Relaxed point defects in Cd4Se3S (Pmn21)

Each is one defect in a periodic cell, named by the atoms that it adds and removes. Nearby atoms may have rearranged, and its site needn't be the most stable one. Unless it was free, the lattice is the bulk crystal's, which may come from another functional.

Sb in place of one Se atom (Cd48S12SbSe35, atomic moments summing to 0.5 μB), relaxed in r2SCAN+rVV10:
96
Lattice="8.5442 7.3994 -6.9657 -8.5442 7.3994 -6.9657 0 14.7988 6.9657" pbc="T T T"
Cd -0.003 13.447 -10.791
Cd -0.005 20.856 -10.579
Se -2.12 12.341 -9.642
Se 2.109 12.337 -9.639
Sb -0.002 15.977 -9.603
Se -0.004 23.331 -9.64
Cd -4.269 8.625 -7.126
Cd 4.256 8.627 -7.126
Cd -4.265 16.033 -7.088
Cd 4.25 16.032 -7.087
Cd -0.008 8.519 -7.013
Cd -6.461 12.336 -6.993
Cd 6.442 12.339 -6.994
Cd -2.061 12.365 -6.99
Cd 2.042 12.364 -6.988
Cd -2.092 19.706 -7.012
Cd 2.078 19.703 -7.01
Cd -0.009 23.299 -6.998
Cd -0.01 16.007 -6.867
S -0.011 28.278 -6.315
Se -6.403 9.832 -6.17
Se 6.386 9.835 -6.17
Se -2.13 9.851 -6.179
Se 2.115 9.851 -6.181
Se -4.272 13.562 -6.154
Se 4.253 13.563 -6.154
S -0.006 20.902 -6.176
S -0.009 13.561 -6.111
Se -2.183 17.258 -6.051
Se 2.166 17.256 -6.053
Se -2.126 24.625 -6.142
Se 2.11 24.624 -6.142
Cd -0.012 6.103 -3.611
Cd -0.004 13.533 -3.579
Cd -0.005 20.911 -3.642
Cd -4.286 6.22 -3.5
Cd 4.263 6.216 -3.499
Cd -6.21 9.724 -3.53
Cd 6.202 9.722 -3.526
Cd -2.126 9.844 -3.535
Cd 2.116 9.848 -3.538
Cd -4.289 13.62 -3.507
Cd 4.279 13.621 -3.508
Cd -6.373 17.186 -3.51
Cd 6.363 17.185 -3.51
Cd -4.262 21.02 -3.531
Cd 4.248 21.022 -3.531
Cd -2.195 24.624 -3.496
Cd 2.182 24.625 -3.499
Cd -2.224 17.233 -3.412
Cd 2.216 17.233 -3.417
Se -2.156 4.899 -2.668
Se 2.136 4.896 -2.668
S -4.148 8.598 -2.651
Se -0.004 8.562 -2.661
S 4.137 8.597 -2.653
Se -6.395 12.249 -2.687
Se -2.151 12.325 -2.653
Se 2.144 12.326 -2.652
Se 6.385 12.251 -2.688
Se -0.003 16.005 -2.657
Se -6.391 19.696 -2.707
Se 6.379 19.697 -2.71
S -4.272 23.414 -2.693
Se -0.005 23.381 -2.691
S 4.261 23.415 -2.693
S -4.3 16.001 -2.642
S 4.293 16.002 -2.644
Se -2.141 19.742 -2.631
Se 2.132 19.741 -2.632
Cd -4.285 16.021 -0.108
Cd 4.272 16.019 -0.109
Cd -6.424 19.699 -0.076
Cd 6.4 19.7 -0.078
Cd -0.01 1.134 -0.002
Cd -0.009 8.5 -0.017
Cd -2.089 12.318 -0.006
Cd 2.073 12.316 -0.004
Cd -0.009 15.908 -0.023
Cd -2.095 19.742 0.013
Cd 2.075 19.738 0.011
S -0.009 6.107 0.813
Se -2.131 9.817 0.821
Se 2.114 9.816 0.821
S -0.008 13.52 0.818
Se 4.273 13.55 0.799
Se -4.287 13.55 0.799
Se -2.136 17.231 0.82
Se 2.122 17.228 0.818
S -0.009 20.938 0.821
Se -4.293 20.972 0.82
Se 4.27 20.973 0.82
Cd -0.006 13.517 3.358
Cd -2.186 17.199 3.465
Cd 2.172 17.198 3.46
Se -0.007 15.972 4.31
